Relaxed structures from a DFT study of the reaction RhCl(PF3)2* → RhCl(PF3)* + PF3* on Rh(111) precovered with 5.1 C2H5 per nm²

They can include metastable forms and reference structures, such as a clean host or a free molecule. Learned potentials proposed many of the starting structures, and made any amorphous part.

A slab (C16H40Rh100), relaxed in rev-vdW-DF2 with the first 50 atoms held:
156
Lattice="13.4753 0 0 -6.7377 11.67 0 0 0 25" pbc="T T F"
Rh 0 1.556 6
Rh 2.695 1.556 6
Rh 5.39 1.556 6
Rh 8.085 1.556 6
Rh 10.78 1.556 6
Rh -1.347 3.89 6
Rh 1.348 3.89 6
Rh 4.043 3.89 6
Rh 6.738 3.89 6
Rh 9.433 3.89 6
Rh -2.695 6.224 6
Rh 0 6.224 6
Rh 2.695 6.224 6
Rh 5.39 6.224 6
Rh 8.085 6.224 6
Rh -4.043 8.558 6
Rh -1.347 8.558 6
Rh 1.348 8.558 6
Rh 4.043 8.558 6
Rh 6.738 8.558 6
Rh -5.39 10.892 6
Rh -2.695 10.892 6
Rh 0 10.892 6
Rh 2.695 10.892 6
Rh 5.39 10.892 6
Rh 1.348 0.778 8.2
Rh 4.043 0.778 8.2
Rh 6.738 0.778 8.2
Rh 9.433 0.778 8.2
Rh 12.128 0.778 8.2
Rh 0 3.112 8.2
Rh 2.695 3.112 8.2
Rh 5.39 3.112 8.2
Rh 8.085 3.112 8.2
Rh 10.78 3.112 8.2
Rh -1.347 5.446 8.2
Rh 1.348 5.446 8.2
Rh 4.043 5.446 8.2
Rh 6.738 5.446 8.2
Rh 9.433 5.446 8.2
Rh -2.695 7.78 8.2
Rh 0 7.78 8.2
Rh 2.695 7.78 8.2
Rh 5.39 7.78 8.2
Rh 8.085 7.78 8.2
Rh -4.043 10.114 8.2
Rh -1.347 10.114 8.2
Rh 1.348 10.114 8.2
Rh 4.043 10.114 8.2
Rh 6.738 10.114 8.2
Rh 2.693 9.335 10.347
Rh -1.349 11.667 10.349
Rh 2.68 0.009 10.401
Rh 8.092 0.005 10.367
Rh -1.346 2.336 10.373
Rh 1.345 2.33 10.358
Rh 4.046 2.345 10.364
Rh 6.754 2.329 10.36
Rh 9.43 2.329 10.367
Rh -2.688 4.665 10.368
Rh -0.007 4.665 10.364
Rh 2.696 4.669 10.379
Rh 5.385 4.659 10.363
Rh 8.087 4.677 10.365
Rh -1.35 7.01 10.369
Rh 1.354 6.989 10.369
Rh 4.039 6.99 10.37
Rh 6.739 6.991 10.372
Rh 9.426 7.008 10.393
Rh -5.392 9.345 10.367
Rh -2.691 9.327 10.366
Rh -0.003 9.327 10.371
Rh 5.392 9.333 10.368
Rh 4.061 11.666 10.367
Rh 6.737 11.664 10.388
Rh 0.002 1.537 12.529
Rh 5.427 1.535 12.507
Rh 10.787 1.546 12.508
Rh 1.31 3.91 12.499
Rh 6.736 3.877 12.506
Rh 9.428 3.885 12.505
Rh -2.695 6.221 12.513
Rh -0.008 6.221 12.513
Rh 5.38 6.187 12.524
Rh 4.04 8.547 12.507
Rh 6.715 8.528 12.508
Rh 1.353 8.552 12.51
Rh -2.662 10.899 12.499
Rh 0.009 10.89 12.515
Rh 2.697 10.887 12.505
Rh 2.71 1.553 12.565
Rh 4.028 3.85 12.632
Rh -4.05 8.546 12.552
Rh 8.099 1.545 12.683
Rh -1.352 3.879 12.682
Rh 2.701 6.241 12.689
Rh 8.072 6.204 12.689
Rh -1.331 8.558 12.675
Rh -5.371 10.858 12.661
Rh 5.376 10.871 12.679
H 2.779 2.031 14.429
C 3.459 2.96 14.463
H -4.341 9.063 14.508
C -4.891 10.058 14.552
C 8.234 1.61 14.775
C -1.598 3.829 14.763
C 8.134 6.067 14.78
C 2.749 6.344 14.781
C -1.171 8.713 14.76
C 5.064 10.694 14.752
H 2.794 3.711 14.919
H 3.978 10.565 14.902
H 5.262 1.816 14.952
H 9.282 1.864 15.007
H 11.164 3.011 14.96
H -2.103 4.772 15.024
H 8.388 5.017 15.007
H -0.234 9.259 14.955
H 5.549 9.744 15.034
H 7.607 9.801 14.989
H -3.118 11.258 15.047
H 7.605 2.468 15.068
H 1.864 5.771 15.1
H 3.651 5.784 15.075
H 5.988 5.888 15.148
H 8.985 6.696 15.088
H 1.874 8.327 15.095
H 3.656 8.298 15.106
H -2.005 9.361 15.069
H 6.783 0.039 15.245
H -0.4 6.71 15.161
H 1.736 11.16 15.244
H 0.223 2.732 15.27
H 6.611 7.548 15.296
H -0.099 0.395 15.39
H 11.75 1.104 15.371
C 4.624 2.613 15.38
H 0.366 4.498 15.418
H -2.161 6.871 15.367
C 2.755 7.729 15.394
C 7.815 0.339 15.494
C 6.855 6.488 15.481
C -1.2 7.392 15.501
C -4.099 10.977 15.474
C 12.314 0.185 15.58
H 5.266 3.489 15.557
C -0.318 3.648 15.556
H 2.09 0.241 15.671
H 4.261 2.248 16.36
H -3.91 10.486 16.448
H 2.748 7.669 16.501
H 7.861 0.48 16.593
H -0.54 3.577 16.64
H 6.945 6.355 16.577
H -1.055 7.55 16.588
H 5.465 11.638 16.661

A slab (C16H40Rh100), relaxed in rev-vdW-DF2 with the first 50 atoms held:
156
Lattice="13.4753 0 0 -6.7377 11.67 0 0 0 25" pbc="T T F"
Rh 0 1.556 6
Rh 2.695 1.556 6
Rh 5.39 1.556 6
Rh 8.085 1.556 6
Rh 10.78 1.556 6
Rh -1.347 3.89 6
Rh 1.348 3.89 6
Rh 4.043 3.89 6
Rh 6.738 3.89 6
Rh 9.433 3.89 6
Rh -2.695 6.224 6
Rh 0 6.224 6
Rh 2.695 6.224 6
Rh 5.39 6.224 6
Rh 8.085 6.224 6
Rh -4.043 8.558 6
Rh -1.347 8.558 6
Rh 1.348 8.558 6
Rh 4.043 8.558 6
Rh 6.738 8.558 6
Rh -5.39 10.892 6
Rh -2.695 10.892 6
Rh 0 10.892 6
Rh 2.695 10.892 6
Rh 5.39 10.892 6
Rh 1.348 0.778 8.2
Rh 4.043 0.778 8.2
Rh 6.738 0.778 8.2
Rh 9.433 0.778 8.2
Rh 12.128 0.778 8.2
Rh 0 3.112 8.2
Rh 2.695 3.112 8.2
Rh 5.39 3.112 8.2
Rh 8.085 3.112 8.2
Rh 10.78 3.112 8.2
Rh -1.347 5.446 8.2
Rh 1.348 5.446 8.2
Rh 4.043 5.446 8.2
Rh 6.738 5.446 8.2
Rh 9.433 5.446 8.2
Rh -2.695 7.78 8.2
Rh 0 7.78 8.2
Rh 2.695 7.78 8.2
Rh 5.39 7.78 8.2
Rh 8.085 7.78 8.2
Rh -4.043 10.114 8.2
Rh -1.347 10.114 8.2
Rh 1.348 10.114 8.2
Rh 4.043 10.114 8.2
Rh 6.738 10.114 8.2
Rh -1.348 11.666 10.344
Rh 2.682 0.009 10.398
Rh 8.093 0.005 10.369
Rh -1.347 2.337 10.373
Rh 1.345 2.333 10.357
Rh 4.045 2.345 10.362
Rh 6.754 2.33 10.36
Rh 9.429 2.329 10.367
Rh -2.691 4.666 10.368
Rh -0.009 4.665 10.365
Rh 2.695 4.672 10.379
Rh 5.384 4.662 10.364
Rh 8.085 4.677 10.366
Rh -1.352 7.011 10.371
Rh 1.351 6.99 10.37
Rh 4.037 6.993 10.372
Rh 6.737 6.992 10.371
Rh 9.425 7.009 10.398
Rh -5.392 9.344 10.362
Rh -2.689 9.327 10.366
Rh -0.002 9.328 10.37
Rh 2.693 9.336 10.353
Rh 5.39 9.334 10.372
Rh 4.061 11.665 10.366
Rh 6.738 11.665 10.389
Rh 0.002 1.539 12.53
Rh 5.417 1.536 12.5
Rh 10.78 1.541 12.507
Rh 1.306 3.917 12.495
Rh 6.727 3.877 12.506
Rh 9.423 3.883 12.506
Rh -2.696 6.215 12.515
Rh -0.013 6.218 12.516
Rh 5.375 6.189 12.524
Rh 6.713 8.524 12.505
Rh 1.35 8.553 12.511
Rh 4.04 8.556 12.52
Rh -2.654 10.903 12.495
Rh 0.012 10.891 12.515
Rh 2.702 10.888 12.513
Rh 2.709 1.549 12.561
Rh 4.019 3.855 12.629
Rh -4.046 8.542 12.557
Rh -5.363 10.849 12.642
Rh 8.082 1.548 12.685
Rh -1.357 3.866 12.688
Rh 2.695 6.248 12.693
Rh 8.067 6.201 12.688
Rh -1.328 8.557 12.675
Rh 5.391 10.876 12.681
H 2.752 2.025 14.418
C 3.347 3.012 14.447
H -4.196 9.015 14.457
C -4.855 9.953 14.49
C 7.962 1.698 14.775
C -1.579 3.671 14.763
H 2.6 3.727 14.828
C 8.1 6.058 14.779
C 2.702 6.366 14.786
C -1.178 8.69 14.762
C 5.413 10.819 14.78
H 10.972 3.089 14.926
H 7.668 9.58 14.896
H 7.375 2.611 14.976
H 8.358 5.008 15.005
H -0.227 9.207 14.97
H 5.556 9.755 15.035
H 6.347 0.265 15.149
H 8.996 1.889 15.102
H -0.145 2.043 15.071
H 5.171 2.026 15.121
H -1.763 4.696 15.116
H 1.782 5.842 15.097
H 3.571 5.764 15.097
H 5.947 5.877 15.109
H 8.944 6.691 15.1
H 3.683 8.295 15.067
H 1.904 8.38 15.1
H -1.993 9.361 15.072
H 3.264 10.875 15.122
H -3.218 11.287 15.096
H 6.318 11.372 15.077
H -0.441 6.677 15.179
H 10.805 0.787 15.263
H -2.208 6.848 15.313
H 6.57 7.531 15.301
H 1.235 11.257 15.338
H 0.499 3.667 15.419
C 2.771 7.756 15.385
C 7.371 0.495 15.491
C 4.465 2.798 15.459
C -0.403 3.039 15.483
C 6.81 6.468 15.469
C -1.249 7.363 15.492
C -4.188 10.915 15.47
C 4.185 11.38 15.46
H 5.035 3.724 15.626
H 1.907 0.121 15.651
H 4.053 2.473 16.433
H -4.008 10.421 16.443
H 2.792 7.71 16.493
H 7.318 0.678 16.583
H -0.633 2.894 16.558
H 6.881 6.311 16.563
H -1.15 7.511 16.586
H 4.246 11.246 16.559

A slab (C16H40Rh100), relaxed in rev-vdW-DF2 with the first 50 atoms held:
156
Lattice="13.4753 0 0 -6.7377 11.67 0 0 0 25" pbc="T T F"
Rh 0 1.556 6
Rh 2.695 1.556 6
Rh 5.39 1.556 6
Rh 8.085 1.556 6
Rh 10.78 1.556 6
Rh -1.347 3.89 6
Rh 1.348 3.89 6
Rh 4.043 3.89 6
Rh 6.738 3.89 6
Rh 9.433 3.89 6
Rh -2.695 6.224 6
Rh 0 6.224 6
Rh 2.695 6.224 6
Rh 5.39 6.224 6
Rh 8.085 6.224 6
Rh -4.043 8.558 6
Rh -1.347 8.558 6
Rh 1.348 8.558 6
Rh 4.043 8.558 6
Rh 6.738 8.558 6
Rh -5.39 10.892 6
Rh -2.695 10.892 6
Rh 0 10.892 6
Rh 2.695 10.892 6
Rh 5.39 10.892 6
Rh 1.348 0.778 8.2
Rh 4.043 0.778 8.2
Rh 6.738 0.778 8.2
Rh 9.433 0.778 8.2
Rh 12.128 0.778 8.2
Rh 0 3.112 8.2
Rh 2.695 3.112 8.2
Rh 5.39 3.112 8.2
Rh 8.085 3.112 8.2
Rh 10.78 3.112 8.2
Rh -1.347 5.446 8.2
Rh 1.348 5.446 8.2
Rh 4.043 5.446 8.2
Rh 6.738 5.446 8.2
Rh 9.433 5.446 8.2
Rh -2.695 7.78 8.2
Rh 0 7.78 8.2
Rh 2.695 7.78 8.2
Rh 5.39 7.78 8.2
Rh 8.085 7.78 8.2
Rh -4.043 10.114 8.2
Rh -1.347 10.114 8.2
Rh 1.348 10.114 8.2
Rh 4.043 10.114 8.2
Rh 6.738 10.114 8.2
Rh 5.388 4.671 10.346
Rh -4.044 11.661 10.348
Rh -0.006 0.013 10.368
Rh 5.391 0.009 10.367
Rh -1.341 2.334 10.384
Rh 1.339 2.333 10.374
Rh 4.042 2.327 10.372
Rh 6.733 2.327 10.375
Rh 9.433 2.338 10.354
Rh -2.683 4.665 10.364
Rh -0.009 4.667 10.365
Rh 2.686 4.671 10.37
Rh 8.089 4.672 10.376
Rh -1.35 7.011 10.368
Rh 1.356 6.996 10.369
Rh 4.034 7.001 10.373
Rh 6.742 7.002 10.38
Rh 9.421 6.998 10.372
Rh -2.692 9.328 10.373
Rh -0.008 9.33 10.372
Rh 2.702 9.332 10.39
Rh 5.401 9.331 10.364
Rh 8.079 9.334 10.371
Rh 1.355 11.66 10.364
Rh 4.037 11.666 10.367
Rh 2.703 1.545 12.514
Rh 10.784 1.54 12.508
Rh 8.088 1.553 12.517
Rh 1.331 3.897 12.519
Rh 4.034 3.888 12.511
Rh 6.733 3.884 12.515
Rh 9.429 3.894 12.512
Rh -2.699 6.243 12.506
Rh -0.009 6.223 12.51
Rh 5.386 6.179 12.502
Rh -4.063 8.56 12.528
Rh 1.338 8.557 12.509
Rh 4.039 8.58 12.542
Rh -5.397 10.88 12.512
Rh -2.692 10.892 12.513
Rh -0.004 10.901 12.509
Rh 5.39 10.923 12.509
Rh 6.706 8.553 12.636
Rh 0.041 1.546 12.697
Rh 5.388 1.562 12.688
Rh -1.372 3.892 12.658
Rh 2.682 6.211 12.689
Rh 8.085 6.208 12.687
Rh -1.357 8.561 12.689
Rh 2.682 10.906 12.686
C 5.697 8.404 14.483
H 4.566 8.545 14.452
C -2.043 3.848 14.654
H 10.329 3.994 14.693
C 0.302 1.495 14.777
C 5.373 1.8 14.773
C 8.281 6.137 14.776
C 2.536 6.241 14.781
H 5.822 7.364 14.83
C -1.142 8.626 14.773
C 2.591 10.907 14.778
H 2.473 1.32 14.932
H 8.373 1.192 15.046
H 4.476 2.398 14.997
H 6.254 2.417 15.011
H 11.621 2.82 14.993
H 9.349 5.943 14.97
H 1.503 6.558 15.005
H -0.518 7.756 15.037
H -0.549 9.532 14.974
H 1.72 10.278 15.032
H -5.118 11.428 15.026
H 12.863 0.998 15.147
H 0.275 2.551 15.084
H 3.212 7.047 15.108
H 8.066 7.164 15.107
H 3.498 10.38 15.114
H 10.141 1.208 15.238
H 2.189 4.117 15.172
H 7.686 4.085 15.203
H 3.9 4.601 15.248
H -1.581 5.898 15.239
H 6.017 10.438 15.214
C 1.553 0.826 15.307
H 6.343 5.248 15.293
H -3.098 9.472 15.259
H -2.211 11.531 15.301
C 9.235 0.608 15.422
H -3.014 7.707 15.419
H -0.435 11.598 15.382
H -0.256 4.752 15.526
C -1.351 4.867 15.544
C 2.871 4.932 15.472
C 7.42 5.115 15.496
C 6.225 9.398 15.511
C 5.382 0.505 15.558
C -2.442 8.636 15.555
H 7.315 9.3 15.636
H 1.596 0.878 16.414
H 9.111 0.522 16.52
H 5.755 9.225 16.498
H 5.325 0.712 16.646
H -1.681 4.748 16.595
H 2.793 5.038 16.573
H 7.559 5.191 16.592
H -2.238 8.744 16.639
